Relaxed point defects in RbCuSe4 (P212121)

Each is one defect in a periodic cell, named by the atoms that it adds and removes. Nearby atoms may have rearranged, and its site needn't be the most stable one. Unless it was free, the lattice is the bulk crystal's, which may come from another functional.

Cu in place of one Rb atom (Cu9Rb7Se32, charge -4), loosely relaxed in r2SCAN+rVV10:
48
Lattice="5.5046 -8.7575 0 -5.5046 -8.7575 0 0 0 -13.1983" pbc="T T T"
Se -2.181 -9.473 -12.426
Se -4.587 -9.912 -12.313
Cu 0.034 -7.626 -12.295
Cu 0.175 -16.313 -12.14
Se 3.391 -9.353 -11.878
Se -3.494 -6.049 -11.857
Se 1.011 -9.843 -11.8
Se 1.645 -5.984 -11.816
Rb -0.867 -3.873 -11.065
Se -2.007 -7.643 -10.888
Rb -1.547 -12.642 -10.848
Se 4.28 -7.756 -10.179
Se -3.888 -10.485 -9.074
Se 1.815 -12.095 -8.954
Rb 1.194 -8.09 -8.843
Cu -0.053 -0.17 -8.404
Se 3.528 -10.587 -7.991
Se -0.637 -5.423 -7.956
Se -0.869 -14.298 -7.897
Se -1.757 -10.207 -7.892
Se -3.095 -5.326 -7.705
Cu 0.141 -3.049 -7.651
Cu -0.195 -11.971 -7.59
Se 2.292 -4.945 -7.607
Se -0.249 -16.699 -6.162
Cu 2.704 -10.186 -5.782
Cu -2.702 -9.99 -5.683
Se -0.199 -7.982 -5.522
Se 0.808 -11.557 -5.373
Se -3.503 -7.711 -5.428
Se 0.961 -2.733 -5.354
Se 2.137 -7.891 -5.23
Rb -1.736 -4.785 -4.576
Rb -1.798 -13.715 -4.471
Se -0.78 -1.321 -4.469
Se -0.736 -10.06 -4.279
Se 0.762 -5.685 -2.367
Rb -3.781 -9.169 -2.338
Se 0.758 -14.466 -2.196
Rb 1.887 -9.15 -1.964
Se -2.046 -3.371 -1.451
Se -2 -12.093 -1.372
Se -0.88 -7.143 -1.363
Se 0.31 -3.583 -1.117
Se -0.93 -15.721 -1.024
Se 0.303 -12.3 -0.864
Cu -2.687 -5.657 -0.881
Cu 2.673 -5.529 -0.677

Cu in place of one Rb atom (Cu9Rb7Se32, charge +1, atomic moments summing to 0.8 μB), relaxed in r2SCAN+rVV10:
48
Lattice="5.5046 -8.7575 0 -5.5046 -8.7575 0 0 0 -13.1983" pbc="T T T"
Cu 0.168 -7.535 -12.34
Cu 0.117 -16.294 -12.247
Se -2.379 -9.577 -12.226
Se 3.187 -9.484 -12.214
Se 0.841 -9.803 -11.866
Se -3.571 -6.07 -11.874
Se -4.676 -9.784 -11.757
Se 1.949 -6.04 -11.826
Rb -1.012 -12.65 -11.073
Se -1.902 -7.523 -10.958
Rb -1.058 -3.872 -11.037
Se 3.615 -7.505 -10.874
Se 1.815 -3 -8.92
Se 1.789 -12.082 -8.848
Rb 1.109 -8.32 -8.759
Cu -2.589 -7.971 -8.679
Se -0.903 -14.174 -8.017
Se 3.437 -10.711 -7.921
Se -2.08 -10.224 -7.885
Se -0.755 -5.52 -7.938
Se -3.1 -5.75 -7.715
Cu -0.204 -11.892 -7.551
Se 2.305 -4.978 -7.619
Cu -0.142 -3.25 -7.465
Se -0.462 -16.777 -5.858
Cu 2.529 -10.025 -5.789
Cu -2.979 -9.963 -5.652
Se -0.483 -7.96 -5.649
Se 0.655 -11.44 -5.358
Se 1.867 -7.73 -5.374
Se 0.739 -2.724 -5.287
Se -3.705 -7.704 -5.223
Se 4.575 -9.945 -4.473
Rb -1.877 -4.825 -4.466
Rb -1.804 -13.714 -4.423
Se -0.936 -9.977 -4.345
Se 0.82 -14.356 -2.214
Rb 1.761 -9.188 -2.181
Se 0.817 -5.589 -2.231
Rb -3.838 -9.236 -2.127
Se -1.935 -12.055 -1.341
Se -0.827 -7.043 -1.261
Se -1.932 -3.293 -1.327
Se -0.83 -15.798 -1.242
Se 0.404 -12.306 -0.966
Se 0.399 -3.571 -0.941
Cu -2.655 -5.568 -0.837
Cu 2.844 -5.569 -0.834

Cu in place of one Rb atom (Cu9Rb7Se32, charge -1, atomic moments summing to 0.7 μB), relaxed in r2SCAN+rVV10:
48
Lattice="5.5046 -8.7575 0 -5.5046 -8.7575 0 0 0 -13.1983" pbc="T T T"
Se -2.13 -9.465 -12.315
Cu 0.244 -7.434 -12.28
Cu 0.317 -16.318 -12.157
Se 3.424 -9.343 -12.032
Se -4.436 -9.865 -11.908
Se 1.04 -9.732 -11.891
Se -3.401 -6.031 -11.868
Se 1.809 -5.8 -11.819
Rb -0.984 -12.67 -11.113
Rb -0.954 -3.801 -11.071
Se -1.814 -7.532 -10.908
Se 4.08 -7.591 -10.449
Se 1.845 -11.982 -8.946
Rb 1.029 -8.237 -8.854
Se 1.892 -3.082 -8.9
Cu 4.641 -8.515 -8.354
Se -0.878 -14.176 -7.98
Se -1.982 -10.383 -7.953
Se -0.877 -5.485 -7.984
Se 3.539 -10.579 -7.848
Se -3.231 -5.245 -7.675
Cu -0.155 -11.866 -7.584
Se 2.287 -5.09 -7.579
Cu -0.113 -3.249 -7.47
Se -0.402 -16.744 -6.042
Cu 2.57 -10.099 -5.684
Cu -2.872 -10.03 -5.74
Se -0.438 -8.045 -5.693
Se -3.614 -7.735 -5.499
Se 0.738 -11.533 -5.352
Se 1.911 -7.773 -5.359
Se 0.799 -2.719 -5.3
Se 4.635 -9.963 -4.488
Rb -1.782 -4.919 -4.481
Rb -1.736 -13.741 -4.436
Se -0.863 -10.029 -4.35
Se 0.896 -5.617 -2.293
Se 0.872 -14.405 -2.2
Rb -3.756 -9.195 -2.211
Rb 1.903 -9.146 -2.082
Se -1.859 -12.068 -1.404
Se -1.845 -3.286 -1.431
Se -0.751 -7.064 -1.319
Se -0.767 -15.788 -1.073
Se 0.483 -12.292 -1.033
Se 0.476 -3.572 -1.021
Cu -2.568 -5.577 -0.876
Cu 2.895 -5.557 -0.698

Cu in place of one Rb atom (Cu9Rb7Se32, charge -3, atomic moments summing to 0.7 μB), loosely relaxed in r2SCAN+rVV10:
48
Lattice="5.5046 -8.7575 0 -5.5046 -8.7575 0 0 0 -13.1983" pbc="T T T"
Se -2.209 -9.468 -12.419
Se -4.568 -9.873 -12.318
Cu 0.194 -16.291 -12.151
Cu 0.153 -7.535 -12.228
Se 3.356 -9.394 -11.944
Se 0.979 -9.796 -11.796
Se -3.465 -6.057 -11.84
Se 1.756 -5.928 -11.781
Rb -0.865 -3.843 -11.029
Se -1.955 -7.633 -10.882
Rb -1.468 -12.527 -10.841
Se 4.17 -7.726 -10.312
Se -3.957 -10.509 -9.069
Se 1.812 -12.032 -8.955
Rb 1.15 -8.156 -8.74
Cu 5.358 -8.925 -8.461
Se -0.897 -14.293 -7.962
Se -0.696 -5.434 -7.977
Se 3.529 -10.594 -7.933
Se -1.806 -10.207 -7.919
Se -3.136 -5.287 -7.71
Cu -0.219 -11.973 -7.589
Se 2.269 -4.98 -7.625
Cu 0.128 -3.103 -7.633
Se -0.296 -16.683 -6.194
Cu 2.656 -10.197 -5.732
Cu -2.732 -9.963 -5.714
Se -0.246 -7.988 -5.503
Se -3.555 -7.688 -5.466
Se 0.767 -11.567 -5.37
Se 0.93 -2.707 -5.341
Se 2.093 -7.891 -5.207
Rb -1.716 -4.796 -4.573
Rb -1.807 -13.734 -4.496
Se -0.805 -1.285 -4.473
Se -0.783 -10.059 -4.291
Rb -3.753 -9.191 -2.365
Se 0.82 -5.71 -2.312
Se 0.797 -14.419 -2.188
Rb 1.889 -9.217 -2.013
Se -1.959 -12.128 -1.362
Se -1.976 -3.39 -1.409
Se -0.824 -7.156 -1.295
Se -0.855 -15.786 -1.082
Se 0.372 -3.616 -1.078
Se 0.35 -12.345 -0.881
Cu -2.644 -5.675 -0.866
Cu 2.77 -5.613 -0.683

Cu in place of one Se atom (Cu9Rb8Se31, charge +1), relaxed in r2SCAN+rVV10:
48
Lattice="5.5046 -8.7575 0 -5.5046 -8.7575 0 0 0 -13.1983" pbc="T T T"
Cu 0.155 -16.332 -12.554
Se -2.319 -9.508 -12.344
Se 3.204 -9.534 -12.27
Cu 0.143 -7.543 -12.321
Se -4.653 -9.806 -11.983
Se 1.979 -6.052 -11.979
Se 0.876 -9.785 -11.925
Se -3.601 -6.043 -11.903
Rb -0.979 -12.598 -11.037
Se 3.615 -7.499 -11.027
Rb -0.919 -3.878 -10.995
Se -1.861 -7.598 -10.938
Se 1.9 -11.942 -8.878
Rb -4.533 -8.353 -8.852
Se 1.902 -3.22 -8.856
Rb 1.022 -8.328 -8.766
Se -0.854 -14.245 -7.956
Se -1.949 -10.505 -7.947
Se 3.567 -10.51 -7.915
Se -0.864 -5.496 -7.92
Se -3.208 -5.218 -7.599
Cu -0.126 -11.959 -7.496
Se 2.331 -5.2 -7.507
Cu -0.123 -3.234 -7.473
Cu -2.87 -10.018 -5.757
Cu 2.644 -10.002 -5.74
Se 5.07 -8.065 -5.739
Se -0.423 -7.993 -5.656
Se -3.603 -7.722 -5.413
Se 0.808 -11.455 -5.332
Se 1.926 -7.717 -5.326
Se 0.829 -2.762 -5.302
Rb -1.503 -13.767 -4.353
Se -0.841 -10.002 -4.367
Rb -1.858 -4.866 -4.422
Se -0.806 -1.28 -4.371
Rb -3.689 -9.096 -2.288
Se 0.832 -5.55 -2.314
Rb 1.793 -9.162 -2.229
Se -0.916 -15.975 -1.539
Se -1.998 -12.06 -1.381
Se -1.924 -3.266 -1.354
Se -0.782 -7.012 -1.314
Se 0.375 -12.153 -1.2
Cu 2.892 -5.636 -0.95
Se 0.432 -3.506 -1.048
Cu 0.492 -14.353 -0.767
Cu -2.4 -5.436 -0.604

Cu in place of one Se atom (Cu9Rb8Se31, charge -1), relaxed in r2SCAN+rVV10:
48
Lattice="5.5046 -8.7575 0 -5.5046 -8.7575 0 0 0 -13.1983" pbc="T T T"
Cu 0.083 -16.492 -12.594
Se -2.287 -9.544 -12.276
Cu 0.126 -7.488 -12.3
Se 3.137 -9.577 -12.157
Se -3.713 -6.071 -12.043
Se 1.994 -6.039 -11.982
Se -4.627 -9.892 -11.936
Se 0.827 -9.756 -11.712
Rb -0.939 -12.638 -11.171
Rb -0.974 -3.97 -11.063
Se 3.626 -7.489 -11.007
Se -1.891 -7.549 -10.947
Se 1.911 -11.863 -8.914
Rb -4.554 -8.265 -8.884
Se 1.909 -3.16 -8.868
Rb 1.059 -8.173 -8.745
Se -1.966 -10.404 -7.966
Se -0.847 -14.154 -7.932
Se 3.568 -10.416 -7.921
Se -0.852 -5.412 -7.906
Cu -0.126 -11.855 -7.565
Se -3.2 -5.121 -7.596
Se 2.342 -5.102 -7.464
Cu -0.131 -3.134 -7.475
Cu -2.889 -9.995 -5.762
Cu 2.638 -9.942 -5.732
Se 5.037 -8.068 -5.749
Se -0.433 -7.955 -5.648
Se 0.803 -11.4 -5.38
Se -3.638 -7.696 -5.391
Se 0.821 -2.737 -5.296
Se 1.901 -7.679 -5.241
Se -0.87 -9.992 -4.381
Rb -1.872 -4.841 -4.385
Se 4.684 -10.012 -4.346
Rb -1.339 -13.816 -4.249
Se 0.888 -5.608 -2.371
Rb -3.664 -9.172 -2.24
Rb 1.688 -9.266 -2.092
Se 4.527 -7.439 -1.607
Se -1.916 -12.085 -1.377
Se -0.776 -7.032 -1.329
Se -1.849 -3.274 -1.338
Se 0.53 -12.317 -1.194
Cu 2.938 -5.718 -1.036
Se 0.516 -3.614 -1.024
Cu 0.426 -14.55 -0.914
Cu -2.429 -5.47 -0.699

Cu in place of one Se atom (Cu9Rb8Se31, charge -3), loosely relaxed in r2SCAN+rVV10:
48
Lattice="5.5046 -8.7575 0 -5.5046 -8.7575 0 0 0 -13.1983" pbc="T T T"
Cu -0.007 -16.452 -12.422
Cu 0.524 -9.875 -12.355
Cu -0.063 -7.423 -12.367
Se -1.683 -9.391 -12.124
Se 0.594 -1.217 -12.033
Se 2.713 -9.862 -11.854
Se 1.849 -6.17 -11.854
Se -3.76 -6.148 -11.925
Rb -1.067 -12.867 -11.108
Rb -1.021 -4.07 -11.099
Se 3.554 -7.706 -10.975
Se -1.97 -7.356 -10.79
Rb -4.61 -8.449 -8.961
Rb 0.952 -8.394 -8.977
Se 1.995 -11.962 -8.921
Se 1.936 -3.22 -8.895
Se -1.894 -10.519 -7.957
Se -0.756 -14.241 -7.906
Se 3.624 -10.497 -7.915
Se -0.766 -5.475 -7.857
Cu -0.037 -11.946 -7.543
Se -3.126 -5.227 -7.519
Se 2.406 -5.231 -7.512
Cu -0.054 -3.189 -7.467
Se -0.316 -16.789 -5.737
Cu -2.767 -10.078 -5.741
Cu 2.737 -10.067 -5.719
Se -0.319 -8.027 -5.729
Se -3.469 -7.786 -5.463
Se 2.03 -7.763 -5.42
Se 0.877 -11.501 -5.339
Se 0.886 -2.746 -5.29
Se -0.748 -10.02 -4.356
Se -0.736 -1.237 -4.323
Rb -1.736 -13.653 -4.218
Rb -1.781 -4.893 -4.245
Se 0.933 -14.611 -2.443
Se 0.917 -5.48 -2.295
Rb 1.902 -8.897 -2.119
Rb -3.552 -9.016 -2.029
Se -0.832 -6.84 -1.353
Se -0.887 -15.744 -1.335
Se -2.019 -11.946 -1.158
Se 3.388 -11.949 -1.209
Cu -2.813 -5.496 -0.868
Cu 2.796 -5.487 -0.798
Se 0.383 -11.698 -0.652
Se 0.296 -2.937 -0.667

Cu in place of one Se atom (Cu9Rb8Se31, charge -2, atomic moments summing to 0.7 μB), loosely relaxed in r2SCAN+rVV10:
48
Lattice="5.5046 -8.7575 0 -5.5046 -8.7575 0 0 0 -13.1983" pbc="T T T"
Cu 0.02 -16.463 -12.42
Cu 0.524 -9.894 -12.372
Cu -0.082 -7.444 -12.411
Se -1.698 -9.439 -12.179
Se 0.599 -1.224 -12.027
Se 2.737 -9.88 -11.922
Se -3.716 -6.18 -11.918
Se 1.844 -6.213 -11.875
Rb -1.057 -12.874 -11.1
Rb -1.01 -4.067 -11.052
Se 3.543 -7.754 -11.007
Se -1.96 -7.418 -10.813
Rb 0.953 -8.416 -8.957
Se 1.974 -11.99 -8.888
Rb -4.613 -8.449 -8.929
Se 1.945 -3.225 -8.873
Se -0.769 -14.246 -7.897
Se -1.903 -10.512 -7.934
Se 3.613 -10.523 -7.913
Se -0.769 -5.491 -7.845
Cu -0.054 -11.945 -7.527
Se -3.126 -5.242 -7.508
Se 2.392 -5.238 -7.518
Cu -0.057 -3.198 -7.459
Se -0.332 -16.777 -5.718
Cu 2.724 -10.056 -5.726
Cu -2.778 -10.048 -5.729
Se -0.341 -8.022 -5.725
Se -3.492 -7.759 -5.395
Se 2.014 -7.755 -5.432
Se 0.864 -11.488 -5.326
Se 0.877 -2.717 -5.286
Rb -1.751 -13.632 -4.266
Se -0.749 -10.002 -4.345
Rb -1.752 -4.863 -4.285
Se -0.759 -1.236 -4.327
Se 0.94 -14.49 -2.34
Se 0.923 -5.464 -2.321
Rb 1.924 -8.895 -2.158
Rb -3.573 -9.007 -2.036
Se -0.802 -6.866 -1.397
Se -0.853 -15.624 -1.28
Se -2.027 -11.958 -1.167
Se 3.43 -11.952 -1.227
Cu -2.732 -5.509 -0.859
Cu 2.759 -5.472 -0.788
Se 0.352 -11.688 -0.718
Se 0.306 -2.941 -0.645

Se in place of one Rb atom (Cu8Rb7Se33, charge +1), relaxed in r2SCAN+rVV10:
48
Lattice="5.5046 -8.7575 0 -5.5046 -8.7575 0 0 0 -13.1983" pbc="T T T"
Cu 0.126 -7.606 -12.433
Se -1.909 -9.226 -12.304
Se 3.332 -9.472 -12.25
Se 1.022 -9.822 -11.967
Se 1.888 -6.083 -11.873
Se -3.354 -5.9 -11.883
Cu 0.172 -15.988 -11.804
Se -4.394 -9.786 -11.621
Rb -1.098 -12.496 -10.983
Se -1.793 -7.361 -10.853
Rb -0.955 -3.737 -10.909
Se 3.504 -7.462 -10.804
Se -4.713 -8.449 -9.808
Se 1.821 -12.023 -8.862
Se 1.768 -3.195 -8.777
Rb 0.883 -8.425 -8.732
Se -0.926 -14.294 -8.026
Se -2.068 -10.513 -7.9
Se 3.47 -10.541 -7.949
Se -0.944 -5.518 -7.943
Se -3.299 -5.315 -7.605
Se 2.255 -5.257 -7.586
Cu -0.228 -11.979 -7.534
Cu -0.234 -3.25 -7.403
Se 5.015 -8.065 -5.873
Cu 2.536 -10.025 -5.793
Cu -2.965 -10.004 -5.722
Se -0.522 -8.007 -5.65
Se -3.703 -7.727 -5.359
Se 0.725 -11.493 -5.348
Se 1.838 -7.739 -5.325
Se 0.733 -2.737 -5.247
Rb -1.723 -13.706 -4.479
Rb -1.843 -4.875 -4.461
Se -0.914 -10.023 -4.368
Se 4.579 -9.965 -4.414
Rb -3.753 -9.249 -2.251
Se 1.005 -5.516 -2.28
Rb 1.833 -9.254 -2.244
Se 0.888 -14.412 -2.06
Se -0.68 -7.005 -1.425
Se -1.814 -12.036 -1.279
Se -1.811 -3.285 -1.288
Se -0.649 -15.786 -0.879
Se 0.516 -12.298 -0.896
Cu -2.477 -5.58 -0.885
Se 0.51 -3.583 -0.891
Cu 2.958 -5.542 -0.784

Se in place of one Rb atom (Cu8Rb7Se33, charge +3), loosely relaxed in r2SCAN+rVV10:
48
Lattice="5.5046 -8.7575 0 -5.5046 -8.7575 0 0 0 -13.1983" pbc="T T T"
Cu 0.067 -7.729 -12.521
Se 3.276 -9.607 -12.267
Se -1.953 -9.345 -12.343
Se 0.97 -9.934 -11.963
Se -3.392 -6.018 -11.968
Se 1.817 -6.194 -11.919
Cu 0.106 -16.053 -11.846
Se -4.453 -9.871 -11.671
Rb -1.095 -12.612 -11.045
Se 3.446 -7.555 -10.876
Se -1.848 -7.463 -10.927
Rb -0.986 -3.879 -10.943
Se -4.794 -8.497 -9.885
Rb 0.871 -8.419 -8.786
Se 1.878 -3.194 -8.796
Se 1.805 -12.091 -8.664
Se -0.816 -14.28 -8.041
Se 3.414 -10.624 -7.856
Se -2.024 -10.469 -7.906
Se -3.085 -5.613 -7.871
Se -0.776 -5.449 -7.771
Se 2.375 -5.273 -7.632
Cu -0.147 -3.189 -7.467
Cu -0.234 -11.982 -7.437
Se -0.428 -16.626 -5.871
Cu 2.547 -9.93 -5.733
Cu -2.916 -9.845 -5.733
Se -0.475 -7.937 -5.625
Se 1.888 -7.675 -5.352
Se -3.64 -7.604 -5.367
Se 0.689 -11.401 -5.283
Se 0.787 -2.614 -5.317
Se 4.638 -9.875 -4.54
Rb -1.784 -13.605 -4.415
Rb -1.862 -4.756 -4.445
Se -0.901 -9.93 -4.316
Se 0.946 -5.536 -2.317
Rb -3.809 -9.229 -2.215
Rb 1.88 -9.218 -2.222
Se 0.817 -14.418 -2.061
Se -0.722 -7.059 -1.502
Se -1.852 -12.015 -1.276
Se -1.85 -3.315 -1.274
Cu -2.51 -5.629 -0.962
Se -0.718 -15.765 -0.88
Se 0.486 -12.278 -0.936
Se 0.486 -3.618 -0.913
Cu 2.883 -5.514 -0.792

Se in place of one Rb atom (Cu8Rb7Se33, charge -1), relaxed in r2SCAN+rVV10:
48
Lattice="5.5046 -8.7575 0 -5.5046 -8.7575 0 0 0 -13.1983" pbc="T T T"
Cu 0.177 -16.111 -12.353
Se 3.289 -9.474 -12.324
Se -1.993 -9.255 -12.349
Cu 0.115 -7.608 -12.343
Se -4.527 -9.658 -11.968
Se 0.986 -9.839 -11.899
Se 1.968 -6.128 -11.895
Se -3.501 -5.905 -11.936
Rb -1.121 -12.541 -10.946
Se 3.697 -7.515 -10.913
Se -1.942 -7.39 -10.886
Rb -0.947 -3.754 -10.923
Se -4.768 -9.243 -9.733
Se 1.839 -11.977 -8.798
Se 1.733 -2.952 -8.793
Rb 1.031 -8.255 -8.743
Se -0.858 -14.293 -8
Se -1.939 -10.437 -7.852
Se -0.87 -5.461 -7.899
Se 3.466 -10.522 -7.813
Se -3.249 -5.286 -7.594
Se 2.315 -5.142 -7.601
Cu -0.209 -11.992 -7.457
Cu -0.195 -3.207 -7.344
Se -0.455 -16.766 -5.82
Cu -2.911 -9.986 -5.701
Cu 2.557 -10.049 -5.646
Se -0.471 -8.027 -5.606
Se -3.662 -7.702 -5.323
Se 0.74 -11.51 -5.248
Se 1.866 -7.752 -5.234
Se 0.789 -2.708 -5.194
Rb -1.79 -13.677 -4.494
Rb -1.782 -4.856 -4.482
Se -0.896 -10.035 -4.286
Se 4.632 -9.927 -4.343
Se 0.875 -14.344 -2.313
Rb -3.702 -9.232 -2.256
Se 0.917 -5.576 -2.289
Rb 1.753 -9.263 -2.177
Se -0.751 -7.035 -1.352
Se -0.772 -15.82 -1.349
Se -1.857 -12.064 -1.284
Se -1.854 -3.295 -1.345
Se 0.479 -12.375 -0.924
Cu -2.579 -5.577 -0.937
Cu 2.914 -5.604 -0.868
Se 0.464 -3.61 -0.922

Se in place of one Rb atom (Cu8Rb7Se33, charge -3), loosely relaxed in r2SCAN+rVV10:
48
Lattice="5.5046 -8.7575 0 -5.5046 -8.7575 0 0 0 -13.1983" pbc="T T T"
Cu 0.015 -7.656 -12.383
Cu 0.124 -16.163 -12.321
Se 3.223 -9.589 -12.269
Se -2.142 -9.311 -12.286
Se 1.884 -6.169 -11.979
Se 0.91 -9.848 -11.862
Se -3.539 -5.937 -11.91
Se -4.707 -9.684 -11.671
Rb -1.274 -12.576 -10.965
Rb -0.894 -3.909 -10.996
Se 3.611 -7.495 -10.938
Se -1.963 -7.413 -10.869
Se -4.617 -8.92 -9.438
Se 1.849 -12.044 -8.848
Se -3.817 -11.319 -8.825
Rb 1.05 -8.244 -8.778
Se -0.865 -14.306 -7.993
Se 3.514 -10.577 -7.948
Se -0.809 -5.486 -7.88
Se -1.822 -10.36 -7.823
Se 2.301 -5.005 -7.713
Se -3.204 -5.298 -7.555
Cu -0.205 -12.029 -7.466
Cu -0.134 -3.222 -7.381
Se -0.368 -16.828 -5.881
Cu 2.631 -10.195 -5.744
Cu -2.813 -10.012 -5.649
Se -0.344 -8.1 -5.62
Se 2.012 -7.891 -5.429
Se -3.586 -7.73 -5.355
Se 0.798 -11.619 -5.266
Se 0.845 -2.711 -5.223
Rb -1.858 -13.761 -4.478
Se 4.657 -9.976 -4.372
Rb -1.657 -4.908 -4.363
Se -0.791 -10.088 -4.265
Se 0.986 -5.991 -2.526
Se 0.868 -14.261 -2.219
Rb 1.82 -9.202 -2.208
Rb -3.651 -9.108 -2.236
Se -0.834 -7.077 -1.378
Se -0.779 -15.773 -1.32
Se -2.054 -12.093 -1.302
Se -1.883 -3.207 -1.298
Cu 2.749 -5.651 -0.974
Se 0.356 -12.225 -0.931
Cu -2.54 -5.489 -0.879
Se 0.446 -3.035 -0.739

Se in place of one Rb atom (Cu8Rb7Se33, charge +2, atomic moments summing to 0.7 μB), relaxed in r2SCAN+rVV10:
48
Lattice="5.5046 -8.7575 0 -5.5046 -8.7575 0 0 0 -13.1983" pbc="T T T"
Cu 0.106 -7.639 -12.45
Se 3.31 -9.516 -12.256
Se -1.927 -9.257 -12.311
Se 1.003 -9.855 -11.958
Se 1.872 -6.113 -11.891
Se -3.356 -5.929 -11.916
Cu 0.153 -15.988 -11.827
Se -4.418 -9.787 -11.627
Rb -1.088 -12.53 -10.994
Se -1.812 -7.389 -10.873
Rb -0.963 -3.784 -10.918
Se 3.489 -7.482 -10.835
Se -4.744 -8.416 -9.841
Se 1.785 -12.013 -8.76
Rb 0.888 -8.393 -8.758
Se 1.798 -3.192 -8.814
Se -0.903 -14.291 -8.022
Se 3.435 -10.563 -7.899
Se -2.067 -10.463 -7.947
Se -0.918 -5.5 -7.869
Se -3.267 -5.389 -7.635
Se 2.285 -5.216 -7.574
Cu -0.28 -11.973 -7.456
Cu -0.218 -3.246 -7.439
Se -0.441 -16.792 -5.899
Cu -2.928 -9.988 -5.739
Cu 2.53 -10.015 -5.737
Se -0.509 -8.031 -5.638
Se -3.671 -7.713 -5.368
Se 1.852 -7.745 -5.367
Se 0.7 -11.498 -5.298
Se 0.762 -2.733 -5.28
Se 4.623 -9.964 -4.464
Rb -1.73 -13.724 -4.433
Rb -1.833 -4.865 -4.439
Se -0.907 -10.021 -4.317
Se 0.989 -5.503 -2.275
Rb -3.767 -9.229 -2.236
Rb 1.861 -9.222 -2.229
Se 0.879 -14.397 -2.053
Se -0.682 -7.016 -1.445
Se -1.811 -12.011 -1.275
Se -1.816 -3.285 -1.281
Se -0.659 -15.757 -0.878
Se 0.517 -12.272 -0.901
Cu -2.472 -5.589 -0.914
Se 0.512 -3.569 -0.891
Cu 2.946 -5.509 -0.784

Se in place of one Rb atom (Cu8Rb7Se33, charge -2, atomic moments summing to 0.7 μB), loosely relaxed in r2SCAN+rVV10:
48
Lattice="5.5046 -8.7575 0 -5.5046 -8.7575 0 0 0 -13.1983" pbc="T T T"
Cu 0.074 -7.644 -12.398
Cu 0.154 -16.124 -12.328
Se 3.267 -9.545 -12.277
Se -2.047 -9.279 -12.323
Se 1.92 -6.148 -11.957
Se 0.95 -9.852 -11.873
Se -3.523 -5.909 -11.908
Se -4.603 -9.647 -11.772
Rb -1.202 -12.557 -10.962
Rb -0.913 -3.853 -10.956
Se 3.639 -7.497 -10.933
Se -1.939 -7.396 -10.89
Se -4.647 -9.037 -9.559
Se 1.835 -12.028 -8.837
Rb 1.047 -8.255 -8.756
Se 1.714 -2.752 -8.803
Se -0.854 -14.289 -8.009
Se 3.481 -10.566 -7.906
Se -0.836 -5.464 -7.887
Se -1.884 -10.398 -7.8
Se 2.311 -5.07 -7.667
Se -3.223 -5.297 -7.574
Cu -0.204 -12.004 -7.458
Cu -0.167 -3.209 -7.361
Se -0.401 -16.798 -5.853
Cu 2.598 -10.133 -5.725
Cu -2.859 -10.019 -5.629
Se -0.402 -8.073 -5.603
Se 1.951 -7.834 -5.356
Se 0.787 -11.583 -5.258
Se -3.617 -7.726 -5.318
Se 0.823 -2.739 -5.204
Rb -1.821 -13.723 -4.509
Se 4.653 -9.967 -4.386
Rb -1.721 -4.897 -4.415
Se -0.817 -10.075 -4.265
Se 0.938 -5.789 -2.432
Se 0.872 -14.313 -2.278
Rb -3.692 -9.185 -2.227
Rb 1.787 -9.178 -2.18
Se -0.804 -7.025 -1.377
Se -0.776 -15.782 -1.32
Se -1.964 -12.087 -1.31
Se -1.916 -3.233 -1.336
Cu 2.801 -5.636 -0.954
Se 0.398 -12.323 -0.927
Cu -2.581 -5.506 -0.887
Se 0.409 -3.29 -0.811

Se in place of one Rb atom (Cu8Rb7Se33, charge -4, atomic moments summing to 0.7 μB), loosely relaxed in r2SCAN+rVV10:
48
Lattice="5.5046 -8.7575 0 -5.5046 -8.7575 0 0 0 -13.1983" pbc="T T T"
Se -2.051 -9.327 -12.388
Cu 0.023 -7.647 -12.428
Cu 0.099 -16.211 -12.336
Se 3.191 -9.733 -12.206
Se 1.897 -6.206 -11.996
Se 0.848 -9.881 -11.854
Se -3.594 -5.981 -11.903
Se 0.572 -1.056 -11.811
Se 3.591 -7.559 -10.959
Rb -0.881 -4.05 -10.982
Rb -1.338 -12.561 -10.909
Se -1.937 -7.467 -10.935
Se -4.665 -8.866 -9.497
Se 1.877 -12.061 -8.876
Se -3.856 -11.085 -8.893
Rb 1.067 -8.254 -8.765
Se 3.53 -10.597 -7.953
Se -0.838 -14.338 -7.944
Se -1.793 -10.349 -7.815
Se -0.736 -5.464 -7.844
Se 2.301 -5.037 -7.681
Se -3.161 -5.312 -7.573
Cu -0.174 -12.052 -7.479
Cu -0.059 -3.188 -7.407
Se -0.328 -16.777 -5.848
Cu 2.689 -10.197 -5.74
Cu -2.771 -10.021 -5.628
Se -0.288 -8.085 -5.58
Se 2.063 -7.908 -5.379
Se 0.832 -11.613 -5.288
Se -3.54 -7.729 -5.315
Se 0.905 -2.744 -5.236
Rb -1.861 -13.742 -4.493
Se 4.723 -9.999 -4.378
Rb -1.679 -4.87 -4.372
Se -0.751 -10.104 -4.244
Se 0.939 -5.86 -2.521
Se 0.848 -14.248 -2.247
Rb -3.669 -9.066 -2.187
Rb 1.82 -9.123 -2.137
Se -0.834 -7.044 -1.406
Se -0.805 -15.733 -1.318
Se -2.065 -12.07 -1.285
Se -1.968 -3.217 -1.282
Cu 2.725 -5.622 -0.981
Se 0.329 -12.224 -0.89
Cu -2.595 -5.516 -0.872
Se 0.366 -2.939 -0.693
